Relaxed structures from a DFT study of these cases:
- the reaction Ti(hfac)3* + Hhfac(g) → Ti(hfac)4* + H* (on O) at a top Ti atom (originally bonded to 5 O) on bare anatase TiO2(101)
- the reaction Ti(hfac)4* + 4 H* (on O) → Ti vacancy holding 4 H + Ti(hfac)4(g) at a top Ti atom (originally bonded to 5 O) on bare anatase TiO2(101)
- the reaction Ti* + 4 Hhfac(g) → Ti vacancy holding 4 H + Ti(hfac)4(g) at a top Ti atom (originally bonded to 5 O) on bare anatase TiO2(101)
- the etch reaction TiO2(s) + 4 Hhfac(g) → Ti(hfac)4(g) + 2 H2O(g) of bulk TiO2 (I41/amd)
- a top Ti atom (originally bonded to 5 O) carrying 3 hfac (the surface has 3 H on its O atoms) on bare anatase TiO2(101)
- a top Ti atom (originally bonded to 5 O) carrying 4 hfac (the surface has 4 H on its O atoms) on bare anatase TiO2(101)

They can include metastable forms and reference structures, such as a clean host or a free molecule. Learned potentials proposed many of the starting structures, and made any amorphous part.

A slab (C20F24H8O136Ti64), relaxed in r2SCAN+rVV10 with the first 48 atoms held:
252
Lattice="12.7285 0 0 -3.7716 12.1569 0 0 0 32.5" pbc="T T F"
O 11.499 0.903 6
O 6.255 2.423 6
O 1.01 3.942 6
O 8.494 5.462 6
O 3.249 6.982 6
O -1.995 8.501 6
O 5.488 10.021 6
O 0.244 11.54 6
O 8.688 0.63 6.66
O 3.443 2.15 6.66
O 10.927 3.67 6.66
O 5.682 5.189 6.66
O 0.438 6.709 6.66
O 7.922 8.229 6.66
O 2.677 9.748 6.66
O -2.568 11.268 6.66
Ti 2.732 0.33 6.878
Ti 10.216 1.849 6.878
Ti 4.971 3.369 6.878
Ti -0.273 4.889 6.878
Ti 7.211 6.408 6.878
Ti 1.966 7.928 6.878
Ti 9.45 9.448 6.878
Ti 4.205 10.967 6.878
Ti 12.449 0.203 7.408
O 1.151 1.494 7.402
Ti 7.205 1.722 7.408
O 8.635 3.014 7.402
Ti 1.96 3.242 7.408
O 3.39 4.533 7.402
Ti 9.444 4.762 7.408
O -1.854 6.053 7.402
Ti 4.199 6.281 7.408
O 5.63 7.573 7.402
Ti -1.045 7.801 7.408
O 0.385 9.092 7.402
Ti 6.439 9.32 7.408
O 7.869 10.612 7.402
Ti 1.194 10.84 7.408
O 2.624 12.132 7.402
O 10.98 1.286 8.378
O 5.735 2.806 8.378
O 0.491 4.326 8.378
O 7.974 5.845 8.378
O 2.73 7.365 8.378
O -2.515 8.884 8.378
O 4.969 10.404 8.378
O -0.276 11.924 8.378
O 7.547 1.472 9.446
O 2.306 2.988 9.448
O 1.537 10.589 9.447
O -3.705 12.102 9.45
O 9.783 4.51 9.451
O 4.548 6.03 9.451
O -0.705 7.552 9.45
O 6.789 9.062 9.466
Ti 11.39 0.983 10.321
Ti 6.138 2.51 10.317
Ti 0.898 4.024 10.32
Ti 8.379 5.547 10.321
Ti 3.137 7.068 10.322
Ti -2.112 8.587 10.319
Ti 5.381 10.097 10.32
Ti 0.131 11.624 10.323
O 4.697 1.228 10.375
O -0.544 2.742 10.383
O 6.937 4.268 10.379
O 1.695 5.783 10.384
O 9.173 7.306 10.38
O 3.938 8.823 10.383
O -1.314 10.342 10.377
O 6.177 11.855 10.386
O 2.373 0.593 10.936
O 9.859 2.112 10.917
O 4.613 3.635 10.936
O -0.633 5.151 10.914
O 1.608 8.192 10.925
O 9.09 9.708 10.947
O 3.85 11.229 10.921
Ti 8.432 0.818 10.98
Ti 3.186 2.339 10.989
Ti 10.671 3.858 10.986
Ti 5.423 5.381 10.992
O 6.856 6.672 10.953
Ti 0.181 6.896 10.986
Ti 7.671 8.413 11.015
Ti 2.418 9.942 10.989
Ti -2.822 11.456 10.993
O 12.247 0.354 11.843
O 6.992 1.879 11.839
O 1.753 3.392 11.842
O 9.234 4.93 11.848
O 3.997 6.441 11.844
O -1.27 7.954 11.848
O 0.983 11 11.842
O 6.235 9.462 11.861
O 8.769 0.582 12.936
O 11 3.621 12.942
O 0.496 6.641 12.937
O 2.753 9.696 12.943
O 3.532 2.086 12.957
O 5.767 5.13 12.967
O 8.026 8.162 13.022
O -2.481 11.191 12.963
Ti 12.596 0.102 13.81
Ti 7.325 1.632 13.794
Ti 2.097 3.133 13.809
Ti 9.559 4.674 13.805
Ti 4.326 6.175 13.815
Ti -0.926 7.719 13.799
Ti 6.586 9.225 13.804
Ti 1.338 10.739 13.817
O 5.907 0.337 13.865
O 0.672 1.845 13.869
O 8.13 3.389 13.866
O 2.907 4.882 13.865
O 10.368 6.426 13.913
O 5.155 7.929 13.902
O -0.113 9.458 13.86
O 7.393 10.963 13.874
O 11.07 1.227 14.376
O 5.821 2.741 14.436
O 0.572 4.256 14.376
O 2.805 7.295 14.364
O 5.062 10.349 14.389
O -0.184 11.861 14.422
Ti 4.378 1.457 14.492
Ti -0.865 2.977 14.457
Ti 6.609 4.503 14.501
O 8.061 5.785 14.479
Ti 1.377 6.009 14.45
O -2.42 8.813 14.509
Ti 3.633 9.047 14.461
Ti -1.62 10.584 14.504
Ti 5.86 12.097 14.452
Ti 8.874 7.531 14.587
O 8.211 0.972 15.323
O 10.446 4.005 15.327
O -0.023 7.073 15.318
O 2.221 10.093 15.343
O 2.972 2.494 15.352
O 5.187 5.551 15.362
O 7.431 8.597 15.41
O -3.038 11.623 15.353
O 4.775 1.147 16.445
O -0.466 2.701 16.404
O 6.977 4.216 16.44
O 1.725 5.69 16.385
O 3.963 8.754 16.39
O -1.188 10.341 16.444
O 6.293 11.856 16.385
O 9.184 7.237 16.609
H 4.679 8.209 16.751
Ti 8.54 0.738 17.333
O 9.336 2.497 17.342
O -1.23 5.577 17.321
Ti 0.284 6.866 17.317
Ti 7.651 8.282 17.344
O 1.871 0.978 17.39
Ti 3.324 2.239 17.401
Ti 10.744 3.773 17.352
O 4.072 4.012 17.388
Ti 5.53 5.334 17.419
O 6.366 7.022 17.39
O 1.129 8.56 17.373
Ti 2.607 9.824 17.387
O 8.58 10.12 17.4
Ti -2.691 11.352 17.393
O 3.372 11.578 17.374
Ti 0.285 2.145 17.914
Ti 7.747 3.643 17.93
Ti 2.426 5.099 17.913
Ti 7.087 11.341 17.891
Ti 5.55 0.587 17.953
O -1.211 7.952 18.025
Ti -0.439 9.746 17.958
O 7.07 1.815 18.119
Ti 10.092 6.638 18.101
O 12.336 0.347 18.178
O 1.801 3.317 18.193
O 9.274 4.847 18.168
O 6.372 9.534 18.233
O 1.118 10.922 18.168
O 3.954 6.269 18.276
H 5.462 9.352 18.539
H 3.861 7.181 18.616
O 9.492 0.063 18.749
O 1.176 6.124 18.741
O 4.268 1.544 18.815
O 11.7 3.103 18.768
O 6.467 4.595 18.803
O 3.524 9.136 18.831
O -1.746 10.679 18.806
O 8.641 7.768 19.006
H 3.712 9.566 19.692
O -1.685 6.119 19.987
F 0.203 8.958 20.18
F 3.122 11.987 20.423
F 0.579 4.249 20.84
Ti 8.338 8.069 20.839
O 7.991 9.963 20.795
O 4.983 10.139 20.819
F 0.844 0.045 20.94
F 8.306 1.404 20.936
C -1.565 5.329 20.941
O 8.411 6.034 20.86
O -2.411 8.632 20.911
F 5.034 5.684 20.973
F 3.644 7.344 21.021
C 5.294 11.277 21.132
C 7.921 0.163 21.241
O 6.535 7.834 21.343
C -0.211 9.342 21.426
F -0.375 10.66 21.399
C 7.764 11.086 21.394
F 6.905 3.669 21.474
C 8.826 5.042 21.519
C -0.13 5.16 21.513
F 0.522 6.325 21.469
C 6.586 11.758 21.522
C 10.142 4.632 21.613
C 4.542 6.646 21.752
C -1.528 8.639 21.805
C 9.025 11.763 21.947
H 10.404 0.588 21.959
C 5.648 7.586 22.245
H 10.407 3.86 22.319
C 7.748 4.282 22.311
F 0.779 9.051 22.262
F 7.444 0.174 22.492
F 12.521 0.655 22.728
F -2.98 10.895 22.666
F -0.172 4.768 22.798
F 3.87 6.068 22.754
O 8.779 7.646 22.785
F 8.271 3.357 23.126
F 7.037 5.136 23.061
C -1.656 8.132 23.092
C 9.826 7.658 23.483
C 5.538 8.072 23.512
O 7.27 9.717 23.629
H -0.827 8.136 23.779
H 4.727 7.678 24.108
C 6.356 9.085 24.122
F 9.524 5.707 24.746
C 9.646 7.04 24.877
F 8.544 7.5 25.467
C 5.939 9.427 25.577
F 4.753 10.071 25.567
F -2.039 7.284 25.672
F 6.831 10.21 26.171
F 5.787 8.318 26.321

A slab (C20F24H8O136Ti64), relaxed in r2SCAN+rVV10 with the first 48 atoms held:
252
Lattice="12.7285 0 0 -3.7716 12.1569 0 0 0 32.5" pbc="T T F"
O 11.499 0.903 6
O 6.255 2.423 6
O 1.01 3.942 6
O 8.494 5.462 6
O 3.249 6.982 6
O -1.995 8.501 6
O 5.488 10.021 6
O 0.244 11.54 6
O 8.688 0.63 6.66
O 3.443 2.15 6.66
O 10.927 3.67 6.66
O 5.682 5.189 6.66
O 0.438 6.709 6.66
O 7.922 8.229 6.66
O 2.677 9.748 6.66
O -2.568 11.268 6.66
Ti 2.732 0.33 6.878
Ti 10.216 1.849 6.878
Ti 4.971 3.369 6.878
Ti -0.273 4.889 6.878
Ti 7.211 6.408 6.878
Ti 1.966 7.928 6.878
Ti 9.45 9.448 6.878
Ti 4.205 10.967 6.878
Ti 12.449 0.203 7.408
O 1.151 1.494 7.402
Ti 7.205 1.722 7.408
O 8.635 3.014 7.402
Ti 1.96 3.242 7.408
O 3.39 4.533 7.402
Ti 9.444 4.762 7.408
O -1.854 6.053 7.402
Ti 4.199 6.281 7.408
O 5.63 7.573 7.402
Ti -1.045 7.801 7.408
O 0.385 9.092 7.402
Ti 6.439 9.32 7.408
O 7.869 10.612 7.402
Ti 1.194 10.84 7.408
O 2.624 12.132 7.402
O 10.98 1.286 8.378
O 5.735 2.806 8.378
O 0.491 4.326 8.378
O 7.974 5.845 8.378
O 2.73 7.365 8.378
O -2.515 8.884 8.378
O 4.969 10.404 8.378
O -0.276 11.924 8.378
O 7.546 1.472 9.445
O 2.304 2.989 9.449
O -3.706 12.103 9.449
O 9.783 4.511 9.451
O 4.544 6.03 9.456
O -0.702 7.552 9.451
O 6.789 9.065 9.465
O 1.54 10.587 9.453
Ti 11.388 0.988 10.319
Ti 6.137 2.51 10.319
Ti 0.896 4.027 10.32
Ti 8.377 5.547 10.321
Ti 3.138 7.062 10.325
Ti -2.112 8.585 10.32
Ti 5.388 10.1 10.318
Ti 0.125 11.627 10.304
O 4.694 1.225 10.375
O -0.547 2.746 10.381
O 6.933 4.268 10.383
O 1.693 5.786 10.382
O 9.172 7.306 10.381
O 3.937 8.824 10.382
O -1.311 10.342 10.38
O 6.176 11.857 10.383
O 2.374 0.591 10.931
O 9.856 2.113 10.921
O 4.611 3.634 10.938
O -0.632 5.154 10.925
O 6.853 6.674 10.947
O 1.61 8.194 10.933
O 9.091 9.709 10.944
O 3.85 11.229 10.926
Ti 8.429 0.82 10.984
Ti 3.184 2.341 10.993
Ti 10.669 3.861 10.992
Ti 5.422 5.382 11.004
Ti 0.181 6.899 10.992
Ti 7.671 8.411 11.023
Ti 2.435 9.933 10.993
Ti -2.826 11.456 10.995
O 12.243 0.36 11.839
O 6.985 1.873 11.837
O 1.75 3.397 11.84
O 9.231 4.931 11.847
O -1.271 7.949 11.846
O 0.983 10.998 11.84
O 3.987 6.447 11.852
O 6.23 9.466 11.859
O 8.76 0.578 12.939
O 10.995 3.62 12.946
O 0.512 6.661 12.95
O 3.519 2.089 12.957
O 5.761 5.143 12.966
O 8.015 8.164 13.013
O 2.762 9.699 12.976
O -2.491 11.201 12.959
Ti 1.291 10.764 13.746
Ti 12.586 0.115 13.805
Ti 7.32 1.626 13.8
Ti 2.083 3.145 13.807
Ti 9.557 4.672 13.806
Ti 4.32 6.179 13.83
Ti -0.933 7.72 13.804
Ti 6.597 9.231 13.798
O -0.132 9.47 13.842
O 5.894 0.33 13.872
O 0.663 1.858 13.866
O 8.129 3.382 13.86
O 2.891 4.904 13.86
O 10.371 6.424 13.907
O 5.133 7.947 13.894
O 7.383 10.969 13.868
O 11.061 1.233 14.377
O 5.808 2.741 14.405
O 0.561 4.268 14.38
O 5.059 10.35 14.42
O -0.199 11.869 14.419
Ti 4.365 1.469 14.499
Ti -0.872 2.988 14.473
Ti 6.61 4.495 14.497
O 8.056 5.781 14.47
Ti 1.37 6.024 14.472
O 2.819 7.306 14.472
O -2.434 8.819 14.484
Ti 3.659 9.053 14.5
Ti -1.642 10.585 14.507
Ti 5.854 12.109 14.464
Ti 8.873 7.523 14.602
O 8.191 0.97 15.328
O 2.959 2.504 15.345
O 10.438 4.014 15.331
O -0.028 7.098 15.331
O -3.053 11.638 15.345
O 5.182 5.532 15.353
O 7.423 8.584 15.392
O 2.132 10.088 15.352
O 4.783 1.187 16.449
O -0.484 2.699 16.414
O 6.97 4.17 16.419
O 1.672 5.655 16.404
O -1.222 10.329 16.433
O 6.277 11.862 16.38
O 3.994 8.909 16.494
O 9.228 7.238 16.564
H 4.859 9.044 16.946
Ti 2.454 9.913 17.19
O 9.338 2.488 17.345
O -1.225 5.574 17.336
Ti 0.258 6.85 17.345
Ti 8.558 0.734 17.365
O 1.853 0.999 17.368
Ti 3.305 2.253 17.406
Ti 10.739 3.772 17.369
O 4.029 4.002 17.383
Ti 5.546 5.334 17.395
O 6.466 6.899 17.376
Ti 7.564 8.35 17.354
O 1.109 8.569 17.398
O 8.625 10.109 17.384
Ti -2.721 11.38 17.392
O 3.36 11.563 17.413
Ti 0.259 2.117 17.925
Ti 7.738 3.634 17.927
Ti 2.421 5.084 17.916
O 6.278 9.509 17.936
Ti 7.04 11.228 17.864
Ti 5.54 0.62 17.965
O -1.228 7.952 18.041
Ti -0.498 9.75 17.957
Ti 10.047 6.653 18.055
O 1.05 10.963 18.102
O 12.318 0.328 18.164
O 7.078 1.803 18.154
O 1.775 3.318 18.22
O 9.261 4.851 18.158
O 3.971 6.265 18.219
H 3.915 7.215 18.408
O 9.506 0.059 18.754
O 4.251 1.551 18.827
O 11.684 3.1 18.782
O 6.448 4.545 18.795
O 1.208 6.17 18.76
O -1.759 10.71 18.813
O 8.617 7.782 18.994
O 3.172 9.075 19.021
H 2.491 8.668 19.571
H 3.847 9.505 19.635
O -1.65 6.135 19.995
F 0.2 9.001 20.193
F 3.006 11.76 20.374
O 5.012 10.013 20.554
O 7.949 9.946 20.709
O 8.441 6.021 20.833
Ti 8.342 8.035 20.816
F 0.619 4.276 20.857
C -1.531 5.343 20.941
F 5.049 5.671 20.947
O -2.425 8.641 20.91
F 0.69 0.094 20.973
C 5.221 11.123 21.031
F 8.083 1.197 21.064
F 3.616 7.287 21.114
C 4.01 12.068 21.231
F 6.956 3.639 21.425
O 6.542 7.804 21.354
C -0.24 9.382 21.441
F -0.424 10.693 21.407
C 7.672 11.019 21.371
C 8.861 5.029 21.498
C -0.1 5.18 21.527
F 0.55 6.35 21.493
C 6.46 11.628 21.523
C 10.174 4.628 21.601
C 4.572 6.586 21.782
C -1.543 8.649 21.807
H 10.216 0.421 22.036
C 8.899 11.728 21.961
H 10.438 3.848 22.297
C 7.782 4.257 22.274
C 5.669 7.545 22.262
F 0.755 9.11 22.28
F 3.529 11.909 22.473
F -3.056 10.866 22.636
F 12.344 0.565 22.792
F -0.148 4.787 22.811
F 3.956 5.96 22.789
O 8.785 7.607 22.777
F 7.052 5.1 23.02
F 8.304 3.334 23.092
C -1.661 8.128 23.088
C 9.828 7.63 23.476
C 5.558 8.035 23.528
O 7.295 9.674 23.625
H -0.831 8.141 23.775
H 4.755 7.636 24.132
C 6.378 9.052 24.127
F 9.56 5.672 24.737
C 9.657 7.006 24.869
F 8.546 7.446 25.459
C 5.963 9.417 25.576
F 4.788 10.081 25.552
F -2.033 7.269 25.667
F 6.866 10.191 26.163
F 5.788 8.319 26.333

A slab (C20F24H8O136Ti64), relaxed in r2SCAN+rVV10 with the first 48 atoms held:
252
Lattice="12.7285 0 0 -3.7716 12.1569 0 0 0 32.5" pbc="T T F"
O 11.499 0.903 6
O 6.255 2.423 6
O 1.01 3.942 6
O 8.494 5.462 6
O 3.249 6.982 6
O -1.995 8.501 6
O 5.488 10.021 6
O 0.244 11.54 6
O 8.688 0.63 6.66
O 3.443 2.15 6.66
O 10.927 3.67 6.66
O 5.682 5.189 6.66
O 0.438 6.709 6.66
O 7.922 8.229 6.66
O 2.677 9.748 6.66
O -2.568 11.268 6.66
Ti 2.732 0.33 6.878
Ti 10.216 1.849 6.878
Ti 4.971 3.369 6.878
Ti -0.273 4.889 6.878
Ti 7.211 6.408 6.878
Ti 1.966 7.928 6.878
Ti 9.45 9.448 6.878
Ti 4.205 10.967 6.878
Ti 12.449 0.203 7.408
O 1.151 1.494 7.402
Ti 7.205 1.722 7.408
O 8.635 3.014 7.402
Ti 1.96 3.242 7.408
O 3.39 4.533 7.402
Ti 9.444 4.762 7.408
O -1.854 6.053 7.402
Ti 4.199 6.281 7.408
O 5.63 7.573 7.402
Ti -1.045 7.801 7.408
O 0.385 9.092 7.402
Ti 6.439 9.32 7.408
O 7.869 10.612 7.402
Ti 1.194 10.84 7.408
O 2.624 12.132 7.402
O 10.98 1.286 8.378
O 5.735 2.806 8.378
O 0.491 4.326 8.378
O 7.974 5.845 8.378
O 2.73 7.365 8.378
O -2.515 8.884 8.378
O 4.969 10.404 8.378
O -0.276 11.924 8.378
O 7.548 1.47 9.447
O 2.304 2.989 9.447
O 9.785 4.51 9.454
O 4.547 6.032 9.45
O -0.704 7.55 9.453
O 6.786 9.065 9.462
O 1.538 10.586 9.455
O -3.706 12.104 9.452
Ti 11.391 0.983 10.322
Ti 6.14 2.508 10.319
Ti 0.896 4.019 10.321
Ti 8.381 5.547 10.324
Ti 3.138 7.066 10.322
Ti -2.117 8.593 10.312
Ti 5.379 10.105 10.321
Ti 0.139 11.619 10.299
O 4.697 1.226 10.374
O -0.546 2.743 10.383
O 6.939 4.268 10.38
O 1.692 5.784 10.381
O 9.175 7.307 10.381
O 3.936 8.822 10.39
O -1.314 10.342 10.377
O 6.175 11.859 10.383
O 2.371 0.595 10.932
O 9.859 2.113 10.926
O 4.614 3.634 10.928
O -0.633 5.15 10.924
O 6.855 6.674 10.947
O 1.607 8.188 10.934
O 9.092 9.709 10.94
O 3.85 11.23 10.929
Ti 8.431 0.821 10.988
Ti 3.186 2.335 10.988
Ti 10.667 3.858 10.994
Ti 5.425 5.378 10.991
Ti 0.185 6.891 10.984
Ti 7.666 8.418 11.008
Ti 2.433 9.929 11.029
Ti -2.818 11.462 10.999
O 12.244 0.356 11.847
O 6.995 1.881 11.84
O 1.749 3.393 11.842
O 3.989 6.434 11.844
O -1.267 7.957 11.849
O 0.969 11.008 11.836
O 9.237 4.929 11.851
O 6.234 9.473 11.857
O 8.77 0.578 12.945
O 3.533 2.097 12.95
O 11.003 3.619 12.958
O 5.764 5.131 12.959
O 0.497 6.641 12.953
O 8.013 8.172 13.003
O 2.732 9.706 12.967
O -2.489 11.192 12.965
Ti 1.328 10.749 13.747
Ti 12.593 0.098 13.814
Ti 7.334 1.628 13.803
Ti 2.091 3.122 13.808
Ti 9.567 4.675 13.816
Ti 4.333 6.184 13.811
Ti -0.945 7.738 13.767
Ti 6.564 9.238 13.809
O 5.906 0.34 13.858
O 0.664 1.849 13.868
O 8.142 3.385 13.864
O 2.897 4.887 13.866
O 10.371 6.431 13.897
O 5.142 7.932 13.884
O -0.116 9.458 13.858
O 7.392 10.966 13.881
O 11.068 1.227 14.393
O 5.822 2.74 14.424
O 0.573 4.252 14.411
Ti 1.391 5.995 14.447
O 2.803 7.291 14.395
O 5.058 10.35 14.404
O -0.204 11.877 14.39
Ti 4.379 1.454 14.485
Ti -0.87 2.976 14.481
Ti 6.615 4.496 14.491
O 8.061 5.787 14.459
Ti 8.857 7.541 14.544
O -2.425 8.823 14.48
Ti -1.617 10.598 14.514
Ti 5.858 12.102 14.474
Ti 3.657 9.02 14.587
O 8.217 0.982 15.335
O 2.964 2.481 15.342
O -0.036 7.08 15.343
O 10.456 4.026 15.35
O 5.197 5.541 15.35
O 7.421 8.587 15.4
O 2.126 10.157 15.361
O -3.026 11.633 15.357
O 4.773 1.137 16.439
O -0.482 2.674 16.432
O 6.999 4.182 16.419
O 1.727 5.701 16.412
O 3.907 8.815 16.39
O 6.29 11.837 16.4
O 9.241 7.239 16.521
O -1.163 10.337 16.453
Ti 0.217 6.908 17.233
Ti 2.606 9.825 17.156
O 4.027 4.001 17.336
Ti 8.564 0.719 17.368
O 1.873 0.98 17.388
Ti 3.321 2.202 17.395
O 9.36 2.489 17.378
Ti 10.758 3.77 17.387
Ti 5.578 5.356 17.385
O -1.19 5.562 17.398
O 6.491 6.91 17.404
Ti 7.562 8.383 17.372
O 1.163 8.546 17.409
O 8.65 10.102 17.367
Ti -2.683 11.341 17.405
O 3.382 11.572 17.368
Ti 5.559 0.571 17.947
Ti 0.274 2.106 17.939
Ti 7.747 3.623 17.928
Ti 2.502 5.029 17.858
Ti 7.069 11.259 17.902
Ti 10.01 6.669 17.975
O -1.189 7.929 18.048
Ti -0.406 9.779 17.981
O 7.085 1.793 18.14
O 6.371 9.517 18.14
O 12.352 0.31 18.203
O 1.793 3.315 18.213
O 9.277 4.865 18.162
O 1.11 10.939 18.18
O 3.991 6.231 18.261
H 3.908 7.168 18.515
H 4.717 9.221 18.539
O 9.511 0.045 18.772
O 4.278 1.548 18.808
O 11.724 3.102 18.803
O 6.449 4.539 18.782
O 1.198 6.126 18.794
O 3.772 9.131 18.844
O -1.724 10.676 18.828
O 8.693 7.738 18.984
H 0.621 6.02 19.604
H 3.822 9.471 19.761
F 0.363 8.86 20.112
O -0.675 5.906 20.529
F 3.264 11.775 20.489
O 9.22 6.057 20.893
Ti 8.565 7.976 20.856
O -2.198 8.546 20.895
O 8.127 9.83 20.852
O 5.172 9.97 20.924
F 5.209 5.483 20.971
F 3.847 7.167 21.022
F -2.795 12.154 21.031
F 8.367 1.23 21.082
F 7.51 3.784 21.189
F 1.551 4.657 21.16
C 5.455 11.128 21.19
C -0.822 4.916 21.256
O 6.798 7.555 21.345
C 4.27 12.118 21.327
F 0.383 2.843 21.37
C 0.037 9.115 21.415
C 7.92 10.969 21.427
F -0.024 10.437 21.549
C 6.746 11.654 21.522
C 9.47 5.015 21.581
C 0.444 4.14 21.704
C 4.747 6.456 21.746
C 10.696 4.425 21.792
C -1.311 8.476 21.784
H 10.559 0.495 21.933
C -3.552 11.629 22.009
C 8.24 4.314 22.182
C 5.866 7.391 22.226
F 1.041 8.65 22.151
H 10.735 3.536 22.403
F 3.785 12.049 22.576
F -2.804 10.727 22.659
F 7.465 5.178 22.847
F 4.072 5.895 22.759
O 8.945 7.689 22.848
F -0.074 0.452 22.868
F 8.567 3.33 23.027
F 0.568 4.213 23.038
C -1.451 7.981 23.073
C 10.008 7.627 23.515
C 5.7 7.94 23.46
O 7.35 9.671 23.648
H -0.607 7.938 23.742
H 4.854 7.567 24.021
C 6.455 8.986 24.101
F 9.618 5.744 24.855
C 9.824 7.071 24.934
F 8.766 7.618 25.532
C 5.97 9.289 25.544
F 4.738 9.842 25.501
F -1.829 7.277 25.699
F 6.782 10.134 26.166
F 5.88 8.167 26.28
